Relaxed structures: amorphous SiO2/HfO2 with an oxide layer of 75% Mo and 25% Ga

Each slab has the added oxide between SiO2 below and HfO2 above. Learned potentials melted, quenched and relaxed it. DFT then relaxed only its middle, for up to 12 steps.

A slab (Ga2Hf24Mo6O117Si24), relaxed in r2SCAN:
173
Lattice="10.5 0 0 0 10.5 0 0 0 30" pbc="T T F"
O 3.506 0.895 5.02
O 6.03 0.002 5.148
O 8.492 1.073 5.248
O 0.724 1.404 5.171
O 3.828 8.836 5.459
Si 4.524 10.298 5.684
Si 2.151 1.126 5.903
Si 9.848 1.529 6.028
O 1.508 7.546 6.021
Si 7.138 0.727 6.093
O 4.62 3.964 6.133
O 7.426 4.479 6.077
O 1.972 4.996 6.23
O 9.909 5.659 6.311
O 9.697 3.078 6.434
Si 2.565 8.672 6.504
O 1.912 10.171 6.625
O 6.497 2.115 6.664
Si 6.124 3.7 6.736
Si 0.924 6.165 6.695
O 2.488 2.455 6.799
Si 3.104 3.962 6.8
Si 8.919 4.444 6.782
O 4.598 0.019 7.322
O 9.974 0.565 7.341
O 7.571 10.186 7.277
O 3.237 8.404 7.978
Si 8.942 10.105 8.159
O 6.092 4.233 8.279
O 3.309 4.565 8.265
O 0.801 6.593 8.264
O 8.658 4.427 8.401
O 9.435 8.549 8.394
O 5.169 6.685 8.463
Si 4.135 9.627 8.606
Si 4 5.854 8.943
O 3.089 0.261 9.244
Si 10.426 7.586 9.212
Si 7.345 4.074 9.292
O 9.241 0.064 9.726
O 5.186 9.378 9.821
O 7.484 2.538 9.866
O 0.801 8.718 9.995
O 3.123 6.15 10.233
O 9.611 6.689 10.283
O 7.051 5.043 10.557
Si 2.711 0.854 10.689
Si 10.495 9.999 10.654
O 1.124 0.619 10.95
O 2.902 2.441 11.02
O 6.421 0.611 11.419
Si 7.402 1.891 11.368
Si 5.224 10 11.352
O 3.759 0.115 11.691
O 1.035 5.995 11.85
Si 2.632 6.073 11.766
Si 9.941 6.138 11.778
O 8.905 1.597 11.964
O 9.149 4.722 12.021
O 9.922 9.481 12.047
Si 7.506 4.63 12.067
O 6.929 3.131 12.32
O 3.188 4.694 12.396
Si 2.624 3.171 12.456
O 3.191 7.375 12.503
O 5.402 8.867 12.499
O 0.988 3.205 12.701
O 9.413 7.143 12.918
O 6.989 5.572 13.242
Mo 10.073 2.164 13.32
Si 4.29 8.118 13.435
Si 9.956 8.602 13.394
O 3.302 2.443 13.699
O 0.218 0.728 13.886
O 5.048 6.892 14.207
O 0.806 8.405 14.197
O 8.791 9.34 14.316
O 9.143 2.861 14.591
O 3.592 8.999 14.561
O 5.294 4.15 14.775
Mo 6.199 5.667 14.968
O 6.864 1.728 15.204
Ga 3.737 3.216 15.256
O 7.419 7.196 15.488
Ga 2.06 8.631 15.454
O 1.068 2.303 15.711
O 7.623 4.666 15.835
O 10.123 6.381 15.849
Mo 8.052 8.802 15.904
Mo 7.378 2.847 16.342
O 2.937 4.461 16.294
O 6.763 9.781 16.331
O 3.657 1.705 16.398
O 1.555 10.086 16.498
O 5.396 6.002 16.644
Mo 1.951 1.31 16.748
O 2.415 7.544 16.974
O 9.306 8.833 17.193
O 5.905 3.101 17.387
Hf 3.631 5.912 17.374
Mo 9.629 5.997 17.421
O 8.433 2.098 17.569
O 9.629 4.265 17.674
O 8.192 6.801 18.208
O 1.491 1.83 18.414
O 0.357 6.622 18.683
Hf 2.208 8.258 19.018
O 3.321 9.848 19.047
O 3.813 4.531 19.109
O 3.846 7.054 19.079
O 7.376 4.507 19.303
Hf 9.106 8.417 19.289
O 0.425 9.334 19.331
O 7.571 9.569 19.264
Hf 8.997 3.166 19.438
Hf 5.661 3.315 19.407
O 0.471 3.97 19.691
Hf 2.333 3.067 19.829
O 4.194 2.006 19.864
O 7.073 2.056 20.015
O 9.51 1.444 20.324
O 1.994 6.893 20.7
O 9.131 6.863 20.722
Hf 3.778 0.222 20.754
Hf 7.492 0.264 20.777
Hf 0.394 5.656 20.811
Hf 3.965 5.933 20.797
Hf 0.468 0.187 20.867
Hf 7.365 5.778 20.873
O 5.741 6.864 20.93
O 1.999 1.546 21.038
O 5.552 4.343 21.227
O 9.056 4.314 21.285
O 2.287 4.434 21.34
O 2.177 9.512 21.345
O 9.185 9.566 21.311
O 5.633 10.052 21.259
O 0.401 5.538 22.947
O 3.886 5.539 22.947
O 7.391 5.537 22.943
O 0.4 0.289 22.951
O 3.895 0.287 22.955
O 7.398 0.288 22.956
O 0.4 3.011 23.149
O 3.898 3.011 23.147
O 7.402 3.012 23.145
O 0.394 8.263 23.142
O 3.893 8.262 23.148
O 7.395 8.262 23.139
Hf 2.148 4.129 23.435
Hf 5.648 4.128 23.429
Hf 9.151 4.126 23.431
Hf 2.144 9.38 23.435
Hf 5.645 9.379 23.439
Hf 9.146 9.38 23.435
Hf 0.4 1.54 24.539
Hf 3.899 1.542 24.538
Hf 7.401 1.545 24.538
Hf 0.394 6.793 24.532
Hf 3.891 6.79 24.532
Hf 7.393 6.792 24.527
O 2.147 0.248 24.91
O 5.648 0.249 24.912
O 9.153 0.249 24.908
O 2.145 5.5 24.909
O 5.641 5.499 24.898
O 9.145 5.501 24.899
O 2.151 2.691 24.965
O 5.652 2.691 24.958
O 9.149 2.692 24.965
O 2.14 7.942 24.962
O 5.646 7.939 24.96
O 9.141 7.941 24.959

A slab (Ga2Hf24Mo6O117Si24), relaxed in r2SCAN:
173
Lattice="10.5 0 0 0 10.5 0 0 0 30" pbc="T T F"
O 4.682 3.587 5.146
O 3.889 1.062 5.231
O 5.248 6.187 5.224
O 7.399 4.626 5.258
O 4.439 8.883 5.321
O 2.062 2.992 5.583
Si 5.783 4.693 5.642
O 0.279 1.008 5.663
O 9.86 3.636 5.834
Si 3.622 2.554 5.869
O 8.658 9.953 5.919
O 9.553 6.292 5.992
Si 5.192 7.603 6.018
Si 4.602 10.347 6.028
O 6.201 0.14 6.195
Si 0.587 2.57 6.155
Si 8.778 4.847 6.159
O 6.732 8.081 6.295
O 0.325 8.695 6.43
Si 10.162 10.208 6.46
Si 7.301 9.563 6.698
Si 10.303 7.266 7.084
O 5.727 4.439 7.234
O 4.367 7.405 7.389
O 3.867 2.398 7.489
O 4.069 10.345 7.573
O 8.222 4.952 7.705
O 1.017 6.368 7.7
O 0.714 2.523 7.771
O 10.142 0.188 8.014
O 9.318 7.638 8.328
O 7.586 9.566 8.301
Si 6.739 4.906 8.392
Si 4.22 1.172 8.515
Si 10.347 1.604 8.782
Si 4.479 6.776 8.862
O 3.242 5.712 8.973
O 6.029 6.237 8.955
Si 8.93 9.052 8.979
O 8.899 2.239 9.068
Si 1.643 5.937 9.167
O 5.605 1.525 9.264
O 6.894 3.883 9.579
O 3.178 0.884 9.714
O 0.968 4.609 9.842
O 4.356 7.837 10.042
O 0.561 1.297 10.154
Si 8.12 3.087 10.244
O 1.318 7.183 10.157
O 9.417 9.4 10.388
Si 5.683 2.002 10.869
O 9.094 4.194 10.887
O 7.297 2.053 11.181
O 4.795 3.306 11.236
Si 3.399 0.485 11.294
Si 0.165 4.398 11.283
Si 4.069 8.102 11.626
O 3.159 9.442 11.58
O 4.938 0.807 11.676
Si 0.727 1.477 11.783
Si 1.318 7.099 11.812
O 5.564 5.839 11.959
O 2.269 1.257 12.129
O 0.465 3.035 12.093
Si 9.679 9.367 12.051
O 0.537 5.704 12.151
O 2.902 7.087 12.225
O 0.386 8.33 12.317
O 10.168 0.382 12.38
O 5.473 8.429 12.354
O 8.24 8.872 12.534
Mo 5.032 4.463 12.81
Si 6.763 8.799 13.28
O 6.324 3.555 13.415
O 3.324 4.436 13.616
O 6.584 10.372 13.753
O 6.855 7.835 14.534
O 1.636 0.247 14.749
O 8.15 5.458 14.674
O 5.3 5.626 14.689
O 1.535 6.315 14.909
Mo 2.784 4.598 15.47
Mo 6.83 6.084 15.495
Mo 6.368 0.189 15.579
O 1.407 3.656 15.586
O 4.989 9.855 16.028
O 6.267 1.894 16.064
O 4.01 3.515 16.174
O 10.139 8.184 16.226
O 7.772 9.947 16.374
Mo 1.697 10.387 16.403
Mo 1.058 7.032 16.465
O 2.206 8.608 16.468
O 6.606 4.777 16.92
O 2.888 5.83 16.906
O 0.123 0.462 17.065
O 3.059 0.825 17.071
O 0.076 5.735 17.133
O 7.228 7.166 17.053
Ga 5.493 3.285 17.23
Ga 8.59 8.503 17.275
O 5.316 2.04 18.643
O 1.535 7.195 18.645
O 9.114 7.444 18.72
O 4.968 4.555 18.76
O 5.001 7.078 18.812
O 8.528 9.863 18.827
O 8.544 1.907 18.878
Hf 6.727 5.894 18.874
O 1.663 9.903 18.902
O 1.574 1.877 18.986
O 8.579 4.844 19.009
O 5.16 10.003 19
O 1.588 4.674 19.066
Hf 3.279 5.94 19.1
Hf 3.324 0.679 19.171
Hf 10.335 0.774 19.151
Hf 6.897 0.709 19.335
Hf 10.376 5.892 19.267
O 6.959 7.42 20.295
Hf 5.11 8.495 20.343
Hf 8.576 3.34 20.404
Hf 1.605 8.549 20.392
Hf 8.692 8.53 20.435
Hf 1.593 3.254 20.453
Hf 5.106 3.338 20.451
O 3.451 2.139 20.588
O 3.283 7.396 20.556
O 6.817 2.139 20.745
O 10.289 2.186 20.657
O 3.433 4.704 20.846
O 6.728 4.719 20.753
O 10.439 7.355 20.767
O 10.335 9.956 20.793
O 10.32 4.64 20.911
O 3.348 9.911 20.851
O 6.922 9.906 20.898
O 1.604 3.536 22.535
O 5.103 3.536 22.534
O 8.598 3.538 22.537
O 1.613 8.786 22.531
O 5.115 8.786 22.536
O 8.609 8.788 22.532
O 1.606 0.815 22.725
O 5.107 0.814 22.732
O 8.606 0.818 22.728
O 1.607 6.065 22.729
O 5.109 6.065 22.731
O 8.608 6.065 22.73
Hf 3.357 4.952 23.016
Hf 6.856 4.95 23.019
Hf 10.356 4.952 23.017
Hf 3.357 10.201 23.015
Hf 6.857 10.201 23.018
Hf 10.356 10.203 23.011
Hf 1.604 2.287 24.118
Hf 5.104 2.289 24.12
Hf 8.603 2.288 24.122
Hf 1.61 7.539 24.117
Hf 5.112 7.538 24.121
Hf 8.61 7.539 24.118
O 3.351 1.143 24.541
O 6.855 1.141 24.546
O 10.356 1.14 24.542
O 3.352 3.586 24.492
O 6.847 3.583 24.495
O 10.349 3.583 24.491
O 3.359 6.395 24.541
O 6.861 6.391 24.546
O 10.361 6.393 24.545
O 3.361 8.837 24.492
O 6.863 8.835 24.494
O 10.36 8.834 24.484

A slab (Ga2Hf24Mo6O117Si24), relaxed in r2SCAN:
173
Lattice="10.5 0 0 0 10.5 0 0 0 30" pbc="T T F"
O 6.337 0.711 5.24
O 6.951 3.549 5.17
O 4.456 2.57 5.541
O 8.089 6.135 5.496
O 9.718 8.455 5.553
Si 6.037 2.273 5.681
O 7.079 8.586 5.722
O 1.895 8.942 5.704
O 0.237 0.528 5.847
Si 7.242 4.876 6.142
Si 8.378 7.651 6.088
Si 0.393 9.435 6.146
O 2.039 2.406 6.177
O 3.613 6.975 6.231
O 4.548 9.423 6.211
Si 6.135 9.835 6.161
O 5.799 5.492 6.536
Si 3.227 8.515 6.559
O 9.952 2.892 6.668
Si 0.662 1.818 6.753
Si 3.451 2.865 6.796
O 3.433 4.455 7.078
Si 4.321 5.8 7.102
O 6.229 2.314 7.279
O 8.01 4.345 7.487
O 8.595 7.397 7.675
O 6.647 10.227 7.659
O 0.296 9.447 7.759
Si 8.977 3.139 7.951
O 2.76 8.645 8.133
O 3.767 2.085 8.214
Si 6.831 1.205 8.28
O 0.946 1.65 8.364
O 8.358 1.677 8.382
O 4.397 6.359 8.598
Si 1.286 8.733 8.82
O 0.512 7.299 8.997
Si 9.357 7.453 9.134
O 9.9 3.543 9.194
Si 4.444 2.449 9.649
O 6.044 1.713 9.684
Si 0.541 2.484 9.66
O 9.011 8.9 9.811
O 4.636 4.031 9.855
Si 4.045 5.579 10.012
O 2.43 5.621 10.139
O 1.407 9.602 10.145
O 1.872 3.196 10.2
O 8.759 6.368 10.197
O 0.033 1.382 10.707
O 3.844 1.649 10.877
Si 1.699 4.562 11.106
Si 0.74 0.043 11.272
O 7.573 0.003 11.272
Si 8.679 9.354 11.348
Ga 7.113 1.69 11.448
O 0.136 4.59 11.372
O 4.462 6.153 11.445
O 8.458 2.983 11.482
Si 8.28 6.508 11.759
O 6.818 5.886 11.944
O 0.705 7.184 12.149
O 10.055 9.823 12.072
O 1.941 0.392 12.246
O 8.211 8.058 12.173
Si 3.407 1.044 12.31
O 2.447 4.387 12.531
O 4.525 10.446 12.647
Mo 9.44 3.823 12.727
Si 5.48 6.391 12.711
O 6.182 2.335 12.843
O 9.094 5.649 12.893
O 5.433 8.007 12.901
O 0.458 2.907 13.333
O 2.858 8.548 13.295
O 3.193 2.15 13.447
Si 4.397 9.074 13.5
Si 2.054 3.28 13.674
Mo 1.298 7.63 13.675
O 8.397 3.476 14.09
O 5.316 5.723 14.172
O 1.853 6.19 14.482
Mo 6.658 2.239 14.642
O 10.497 8.354 14.657
O 7.849 1.094 14.912
O 4.579 9.359 15.048
O 2.105 3.618 15.213
O 5.226 1.361 15.28
O 6.346 3.562 15.915
O 10.208 0.153 15.995
O 0.09 5.568 16.141
Hf 5.54 5.588 16.253
O 7.703 5.821 16.349
Hf 2.21 5.197 16.392
O 3.692 6.584 16.387
O 1.895 8.635 16.448
Mo 0.066 9.13 16.585
Hf 3.988 8.518 16.69
O 4.047 4.237 16.872
O 5.915 7.673 16.912
Hf 4.613 2.329 16.956
Mo 9.182 5.136 17.102
O 9.113 8.206 17.089
O 9.11 3.466 17.296
O 3.069 1.285 17.416
O 7.482 0.207 18.015
O 1.603 5.007 18.243
O 6.017 5.65 18.416
Hf 7.266 7.347 18.405
O 3.892 9.446 18.414
O 0.472 9.779 18.406
O 5.635 2.084 18.575
O 8.978 5.98 18.751
Hf 2.247 0.343 18.973
O 1.238 2.175 19.071
Ga 2.113 3.836 19.476
O 6.187 8.776 19.506
O 8.646 8.633 19.6
Mo 7.565 10.196 19.607
O 3.891 3.833 19.99
O 2.167 8.867 20.097
O 9.042 0.554 20.305
Hf 5.334 5.397 20.287
Hf 0.13 9.052 20.346
O 3.699 0.627 20.418
Hf 5.059 2.149 20.431
Hf 4.158 8.936 20.385
Hf 10.321 2.208 20.527
O 9.12 3.808 20.521
O 4.226 7.002 20.54
O 7.165 6.529 20.61
Hf 9.093 5.718 20.832
O 0.106 7.124 20.813
O 6.418 0.492 20.881
O 0.991 0.383 20.959
O 6.287 3.725 21.019
O 1.194 3.724 21.052
O 5.151 2.013 22.597
O 10.402 2.012 22.59
O 5.151 5.512 22.597
O 10.402 5.513 22.591
O 5.152 9.012 22.596
O 10.403 9.012 22.592
O 2.429 2.007 22.792
O 7.677 2.008 22.792
O 2.429 5.508 22.79
O 7.678 5.509 22.791
O 2.431 9.008 22.788
O 7.68 9.007 22.792
Hf 1.318 0.258 23.076
Hf 6.567 0.257 23.081
Hf 1.317 3.758 23.075
Hf 6.566 3.758 23.081
Hf 1.317 7.258 23.074
Hf 6.566 7.258 23.081
Hf 3.902 2.006 24.181
Hf 9.155 2.007 24.176
Hf 3.901 5.507 24.181
Hf 9.154 5.507 24.177
Hf 3.902 9.006 24.18
Hf 9.155 9.006 24.178
O 10.449 0.261 24.548
O 10.449 3.759 24.547
O 10.45 7.26 24.549
O 2.757 0.257 24.603
O 5.198 0.259 24.553
O 8.009 0.257 24.604
O 2.757 3.758 24.603
O 5.198 3.759 24.555
O 8.009 3.758 24.603
O 2.756 7.257 24.602
O 5.198 7.26 24.555
O 8.009 7.257 24.605

A slab (Ga2Hf24Mo6O117Si24), relaxed in r2SCAN:
173
Lattice="10.5 0 0 0 10.5 0 0 0 30" pbc="T T F"
O 7.549 8.555 5.062
O 9.002 6.321 5.243
O 10.416 8.448 5.199
O 5.518 10.246 5.406
O 6.22 2.295 5.594
Si 8.935 7.883 5.603
O 3.552 1.296 5.704
O 8.865 1.651 5.787
O 2.268 9.375 5.815
O 0.997 1.225 5.932
O 2.024 6.709 5.856
O 0.493 4.634 6.002
Si 5.123 1.172 6.084
O 8.237 4.099 6.053
Si 1.264 8.144 6.103
Si 6.49 9.203 6.141
Si 2.34 0.419 6.338
Si 7.66 2.62 6.306
Si 9.44 5.14 6.272
Si 1.809 5.321 6.722
Si 10.136 1.412 6.757
O 3.163 4.462 7.025
O 5.609 8.139 6.996
O 8.773 8.165 7.212
O 7.305 10.165 7.189
O 9.89 0.076 7.635
O 5.156 1.197 7.722
O 9.471 5.821 7.749
O 0.75 8.021 7.652
O 10.246 2.674 7.785
O 2.434 0.303 7.948
O 7.465 2.416 7.91
Si 8.641 9.618 7.914
O 1.423 5.681 8.275
O 5.323 3.706 8.422
Si 4.047 4.688 8.416
O 4.529 6.225 8.428
Si 0.167 6.698 8.448
Si 5.025 7.752 8.472
Si 6.013 2.256 8.619
O 3.753 8.69 8.889
Si 2.911 10.017 9.261
Si 10.249 2.631 9.406
O 6.249 7.848 9.52
O 8.437 9.421 9.483
O 3.149 4.412 9.719
O 10.337 7.117 9.944
O 10.249 4.132 9.993
O 6.174 1.749 10.141
O 1.014 1.813 10.077
O 9.007 1.863 10.133
O 3.766 0.553 10.179
O 1.552 9.75 10.162
Si 7.342 8.637 10.401
Si 1.113 0.519 11.068
O 6.546 9.766 11.202
Si 3.016 4.277 11.304
O 8.188 7.668 11.358
Si 6.352 0.827 11.487
Si 9.751 7.222 11.459
Si 10.437 4.358 11.604
Si 3.667 1.259 11.654
O 3.647 2.851 11.662
Si 9.089 1.736 11.763
O 1.517 4.374 11.879
O 10.193 0.448 11.959
O 3.849 5.414 12.095
O 9.757 5.72 12.077
O 2.233 0.741 12.223
O 7.638 1.38 12.291
O 9.754 3.079 12.348
O 0.172 8.202 12.332
O 5.031 0.898 12.419
Ga 10.303 9.534 13.466
Mo 4.385 5.485 13.901
O 6.06 5.483 13.858
O 8.603 9.412 13.955
O 3.751 6.914 14.706
O 6.465 7.864 14.661
O 8.754 1.819 14.757
O 0.862 10.167 14.779
O 3.871 4.113 14.921
O 6.441 -0.001 15.151
Mo 7.474 9.007 15.33
O 6.457 3.456 15.723
O 8.947 7.445 15.776
Mo 7.877 2.405 16.11
O 4.166 8.972 16.215
O 9.337 10.138 16.596
Mo 0.551 10.374 16.582
O 4.29 1.664 16.762
Hf 4.651 3.585 16.816
Hf 5.312 10.49 16.845
Mo 3.77 7.276 16.878
O 1.162 1.498 17.016
O 4.905 5.942 16.962
O 2.261 6.375 16.995
O 8.981 3.221 17.113
O 6.929 8.967 17.202
O 1.583 9.058 17.213
O 6.993 1.282 17.347
Mo 8.981 6.55 17.299
O 10.376 5.54 17.548
O 7.544 5.575 17.527
O 2.916 3.744 17.914
Ga 2.022 2.187 18.536
O 5.782 3.588 18.556
O 8.907 7.772 18.624
O 3.709 7.969 18.566
Hf 1.729 5.289 18.84
O 0.273 10.343 18.943
O 5.481 10.415 18.931
O 0.818 3.464 19.263
O 6.156 7.084 19.296
O 0.954 7.218 19.287
Hf 1.79 9.037 19.349
Hf 6.684 1.863 19.35
Hf 7.091 8.913 19.385
O 2.799 0.763 19.481
Hf 6.828 5.107 19.518
O 7.998 0.363 19.66
O 7.95 3.22 20.031
O 3.22 5.753 19.981
O 8.662 5.573 20.2
Hf 9.702 0.018 20.622
Hf 9.835 3.704 20.647
Hf 4.5 7.103 20.591
Hf 9.864 7.158 20.608
Hf 4.33 0.051 20.674
O 8.496 8.7 20.834
O 3.192 8.852 20.816
O 5.601 1.643 21.005
O 5.74 8.968 21.034
O 10.496 1.83 21.111
O 0.501 5.366 21.065
O 5.746 5.457 21.127
O 0.532 8.949 21.093
O 9.746 0.117 22.747
O 9.742 3.625 22.747
O 9.742 7.117 22.747
O 4.495 0.118 22.755
O 4.49 3.622 22.757
O 4.491 7.119 22.757
O 1.772 0.114 22.946
O 7.02 0.116 22.948
O 1.77 3.613 22.949
O 7.017 3.618 22.952
O 1.77 7.113 22.951
O 7.019 7.116 22.953
Hf 0.66 1.863 23.231
Hf 5.907 1.866 23.241
Hf 0.656 5.364 23.234
Hf 5.905 5.367 23.242
Hf 0.659 8.863 23.232
Hf 5.908 8.867 23.24
Hf 3.242 0.113 24.338
Hf 8.496 0.115 24.333
Hf 3.24 3.612 24.341
Hf 8.495 3.617 24.335
Hf 3.242 7.112 24.341
Hf 8.496 7.115 24.336
O 4.538 1.866 24.712
O 9.79 1.869 24.701
O 4.535 5.367 24.715
O 9.788 5.369 24.708
O 4.537 8.865 24.712
O 9.79 8.865 24.703
O 2.095 1.861 24.762
O 7.35 1.866 24.762
O 2.094 5.361 24.764
O 7.348 5.366 24.765
O 2.095 8.865 24.763
O 7.349 8.868 24.763

A slab (Ga2Hf24Mo6O117Si24), relaxed in r2SCAN:
173
Lattice="10.5 0 0 0 10.5 0 0 0 30" pbc="T T F"
O 5.884 4.93 5.094
O 6.747 2.186 5.18
O 7.482 9.965 5.246
O 4.007 6.961 5.378
O 6.456 7.503 5.392
O 4.28 2.982 5.543
O 2.08 8.963 5.586
O 2.395 1.121 5.662
Si 5.82 3.424 5.75
O 1.711 3.65 5.746
O 1.597 6.34 5.715
Si 5.43 6.338 5.821
Si 7.099 0.85 6.046
Si 2.645 7.499 6.068
O 8.898 7.745 6.104
Si 7.484 8.54 6.058
Si 2.865 2.581 6.183
O 9.919 5.189 6.165
Si 1.023 4.974 6.357
Si 1.762 10.338 6.417
O 0.201 0.15 6.746
O 5.765 0.5 6.946
Si 9.241 6.435 6.995
O 8.332 1.097 7.066
O 6.34 3.605 7.29
O 5.428 6.012 7.436
O 7.07 8.876 7.606
O 7.943 5.783 7.686
O 2.886 7.628 7.672
O 3.097 2.569 7.782
Si 9.657 0.679 7.876
O 2.472 10.2 7.86
O 1.308 4.886 7.959
Si 6.574 5.019 8.073
O 10.321 6.966 8.116
Si 6.027 9.979 8.196
Si 3.154 8.936 8.594
O 10.076 2.051 8.671
O 4.735 9.194 8.724
Si 0.44 5.747 9.053
O 9.38 10.111 9.075
O 6.803 0.163 9.44
Si 3.093 2.66 9.364
O 10.006 4.548 9.647
O 6.547 4.818 9.651
O 4.188 3.761 9.788
Si 0.031 3.016 9.912
O 3.582 1.222 9.974
O 1.655 3.002 9.992
O 2.589 8.614 10.074
Si 8.184 10.124 10.17
O 1.103 6.482 10.305
Si 5.457 4.207 10.666
O 7.862 8.755 10.944
Si 1.756 7.694 11.136
O 10.016 2.571 11.377
O 8.242 0.592 11.494
O 6.172 2.952 11.48
Si 3.593 0.956 11.559
O 5.305 8.296 11.646
O 5.05 5.231 11.792
O 2.268 0.241 12.027
O 0.735 8.662 11.957
O 5.029 0.375 12.09
Ga 4.45 6.85 12.104
O 3.78 2.399 12.329
O 2.677 7.011 12.279
Hf 6.601 9.489 12.333
Hf 9.139 1.757 12.898
Si 1.197 9.911 12.902
Mo 5.521 2.211 13.079
O 10.453 0.327 13.313
O 6.947 1.169 13.491
O 8.47 3.568 13.686
O 7.187 5.975 13.912
O 5.86 3.744 14.015
O 4.651 6.815 14.103
O 6.698 8.567 14.096
O 2.055 9.429 14.208
Si 7.325 4.434 14.362
O 2.642 4.634 14.397
O 4.5 1.617 14.597
Si 6.281 7.124 14.625
Mo 3.081 6.13 14.994
O 1.57 7.134 15.234
O 9.827 1.951 15.406
Si 1.845 8.748 15.658
O 7.424 4.293 16.014
O 8.995 7.057 16.05
O 2.171 1.434 16.155
O 6.11 6.791 16.162
Mo 3.981 1.905 16.31
Ga 8.88 3.144 16.367
O 0.624 9.449 16.403
O 4.783 3.51 16.559
O 3.676 5.855 16.615
O 3.138 8.651 16.617
Hf 0.351 0.839 16.778
O 8.647 10.262 16.756
O 9.907 4.561 16.992
O 4.877 0.682 17.064
Hf 5.674 5.357 17.468
Mo 9.145 6.138 17.453
O 8.568 2.073 17.872
O 3.187 2.458 18.173
O 7.485 6.12 18.291
Mo 7.862 10.234 18.289
O 6.985 8.727 18.41
O 10.281 7.001 18.477
Hf 3.597 8.196 18.542
O 0.806 0.978 18.743
O 5.035 6.77 18.849
O 6.056 3.91 18.985
O 6.606 0.878 19.139
O 0.995 3.757 19.16
O 2.061 7.613 19.425
Hf 7.721 2.767 19.534
O 9.124 10.056 19.514
O 4.079 9.793 19.595
Mo 2.542 2.967 19.664
O 8.74 4.447 19.791
O 3.372 4.532 20.021
Hf 6.879 7.394 20.162
Hf 0.286 7.478 20.488
O 8.749 7.467 20.469
Hf 0.1 0.587 20.566
Hf 5.264 0.385 20.663
O 3.902 2.089 20.713
O 9.211 2.085 20.745
Hf 10.304 3.948 20.778
Hf 5.169 4.043 20.797
O 6.377 9.213 21.125
O 1.277 2.271 21.157
O 6.401 2.379 21.179
O 0.807 5.684 21.201
O 6.302 5.684 21.174
O 0.86 9.317 21.167
O 5.139 0.497 22.85
O 10.388 0.499 22.848
O 5.137 7.487 22.845
O 10.386 7.485 22.847
O 5.135 3.986 22.852
O 10.384 3.987 22.858
O 2.413 0.49 23.039
O 7.663 0.493 23.046
O 2.409 7.484 23.036
O 7.66 7.491 23.043
O 2.409 3.986 23.052
O 7.66 3.99 23.055
Hf 1.293 2.237 23.338
Hf 6.544 2.241 23.34
Hf 1.292 5.734 23.337
Hf 6.545 5.739 23.334
Hf 1.297 9.237 23.325
Hf 6.547 9.241 23.333
Hf 3.878 0.486 24.429
Hf 9.132 0.491 24.433
Hf 3.88 3.985 24.435
Hf 9.128 3.989 24.441
Hf 3.877 7.484 24.424
Hf 9.129 7.49 24.43
O 5.168 2.239 24.809
O 10.42 2.236 24.812
O 5.168 5.738 24.801
O 10.419 5.742 24.809
O 5.168 9.238 24.797
O 10.42 9.241 24.792
O 2.729 2.232 24.864
O 7.981 2.239 24.868
O 2.73 5.74 24.861
O 7.979 5.745 24.863
O 2.73 9.235 24.85
O 7.981 9.24 24.861
